Relaxed crystal structures

CaB2O3F2 (P31m), relaxed in r2SCAN:
{"group": "P31m", "cell": {"a": 4.39, "c": 4.43}, "sites": [["Ca", "1a", 0, 0, 0.383], ["B", "2b", "1/3", "2/3", 0.9072], ["F", "2b", "1/3", "2/3", 0.5642], ["O", "3c", 0.3749, 0, -0.0028]]}

CaB2O3F2 (C2), relaxed in r2SCAN:
{"group": "C2", "cell": {"a": 7.539, "b": 4.152, "c": 4.888, "beta": 97.17}, "sites": [["Ca", "2b", 0, 0.057, 0.5], ["B", "4c", 0.667, 0.0106, 0.0617], ["F", "4c", 0.6688, 0.1346, 0.3647], ["O", "2a", 0, 0.3483, 0], ["O", "4c", 0.8143, 0.7892, 0.1012]]}

BaB2O3F2 (C2), relaxed in r2SCAN:
{"group": "C2", "cell": {"a": 7.813, "b": 4.326, "c": 5.285, "beta": 93.67}, "sites": [["Ba", "2b", 0, 0.057, 0.5], ["B", "4c", 0.6666, -0.0444, 0.0544], ["F", "4c", 0.6633, 0.0802, 0.3369], ["O", "2a", 0, 0.3227, 0], ["O", "4c", 0.7961, 0.7178, 0.0953]]}

CaHf(BO3)2 (R-3), relaxed in PBEsol:
{"group": "R-3", "cell": {"a": 4.92, "c": 15.975}, "sites": [["Ca", "3a", 0, 0, 0], ["Hf", "3b", 0, 0, 0.5], ["B", "6c", 0, 0, 0.2431], ["O", "18f", 0.2618, -0.0341, 0.2438]]}
